Relaxed structures from a DFT study of the aqueous cleavage of the Si-N bond of Si(NHSiH3)(OH)2-NHSiH3 (a cluster model of silicon nitride) by HF2⁻; 3 further explicit waters

They can include metastable forms and fragments. Learned potentials proposed many of the starting structures.

The reactants' complex (2 F, 17 H, 2 N, 5 O and 3 Si atoms, charge -1, singlet), relaxed in B3LYP-D4 in a continuum of water:
29
pbc="F F F"
O 0.28 -1.703 -0.254
Si -0.298 -0.384 -1.068
O -1.819 -0.667 -1.62
N 0.709 -0.081 -2.416
Si 1.882 1.184 -2.551
N -0.247 0.97 -0.019
Si -1.132 2.449 -0.114
F -1.248 -2.389 1.761
F -0.546 -1.078 3.534
O 2.801 -1.249 0.797
O -3.386 -1.517 0.44
O 1.469 0.542 2.514
H -0.265 -2.02 0.515
H -2.47 -0.958 -0.931
H 0.676 -0.742 -3.194
H 1.266 2.535 -2.51
H 2.574 1.015 -3.853
H 2.895 1.131 -1.463
H 0.338 0.862 0.82
H -2.326 2.474 0.775
H -0.269 3.594 0.276
H -1.6 2.637 -1.509
H -0.873 -1.676 2.738
H 1.947 -1.48 0.361
H 3.281 -0.727 0.136
H -2.659 -1.854 1.02
H -3.769 -0.769 0.924
H 2.007 -0.076 1.97
H 0.782 -0.023 2.92

The products' complex (2 F, 17 H, 2 N, 5 O and 3 Si atoms, charge -1, singlet), relaxed in B3LYP-D4 in a continuum of water:
29
pbc="F F F"
O 1.005 1.589 1.081
Si 0.969 0.035 1.53
O 1.212 -1.046 0.336
N -0.478 -0.252 2.378
Si -1.226 -1.73 2.893
N -0.686 -1.319 -1.567
Si -2.349 -1.232 -1.042
F 2.262 -0.222 2.482
F 2.987 2.399 -0.045
O 2.845 0.37 -1.681
O -0.769 2.51 -0.817
O 0.474 1.18 -2.955
H 1.879 1.965 0.615
H 0.47 -1.175 -0.346
H -0.913 0.596 2.75
H -1.005 -2.002 4.339
H -2.691 -1.667 2.667
H -0.639 -2.839 2.107
H -0.435 -2.189 -2.042
H -2.525 0.024 -0.279
H -2.609 -2.4 -0.17
H -3.334 -1.249 -2.157
H -0.376 -0.537 -2.162
H 2.424 -0.274 -1.08
H 2.979 1.17 -1.101
H -0.177 2.208 -0.087
H -0.663 3.473 -0.841
H 1.336 0.913 -2.559
H 0.033 1.701 -2.246

An intermediate (2 F, 17 H, 2 N, 5 O and 3 Si atoms, charge -1, singlet), relaxed in B3LYP-D4 in a continuum of water:
29
pbc="F F F"
O 0.136 0.696 -2.103
Si -0.832 0.228 -0.808
O -0.89 -1.403 -0.484
N -1.578 1.359 0.263
Si -3.17 2.016 0.107
N 0.897 0.376 0.27
Si 1.967 1.775 -0.066
F -2.245 0.177 -1.771
F 1.535 -2.323 -0.198
O 1.456 -2.628 2.383
O 2.116 -1.357 -2.618
O -1.255 -1.863 2.328
H -0.352 0.84 -2.928
H -0.011 -1.853 -0.366
H -1.071 1.682 1.084
H -4.247 0.995 0.181
H -3.356 2.953 1.247
H -3.367 2.785 -1.149
H 1.406 -0.514 0.105
H 2.833 1.441 -1.211
H 1.134 2.966 -0.329
H 2.796 2.01 1.14
H 1.98 -1.801 -1.746
H 2.035 -1.951 2.762
H 1.551 -2.526 1.395
H 1.493 -0.605 -2.577
H 0.653 0.332 1.266
H -0.314 -2.121 2.455
H -1.301 -1.684 1.367

An intermediate (2 F, 17 H, 2 N, 5 O and 3 Si atoms, charge -1, singlet), relaxed in B3LYP-D4 in a continuum of water:
29
pbc="F F F"
O -0.896 -0.013 -2.19
Si 0.351 -0.097 -0.88
O 0.012 1.51 -0.452
N -0.526 -1.377 -0.101
Si -0.028 -2.3 1.264
N 1.645 -0.364 -2.007
Si 3.315 -0.581 -1.646
F 1.55 -0.193 0.44
F -3.219 -0.022 -1.707
O -1.834 1.065 2.754
O -2.604 1.885 0.251
O 0.878 1.662 2.402
H -0.74 0.691 -2.837
H 0.454 1.804 0.364
H -1.378 -1.701 -0.554
H 0.093 -1.513 2.518
H -1.075 -3.335 1.49
H 1.262 -3.015 1.07
H 1.39 -0.459 -2.988
H 3.939 0.586 -0.969
H 3.609 -1.779 -0.815
H 4.02 -0.767 -2.946
H -2.175 -0.02 -1.931
H -2.217 1.346 1.885
H -2.279 1.614 3.416
H -3.055 1.233 -0.32
H -1.664 1.83 -0.053
H 1.235 0.87 1.96
H -0.065 1.441 2.584
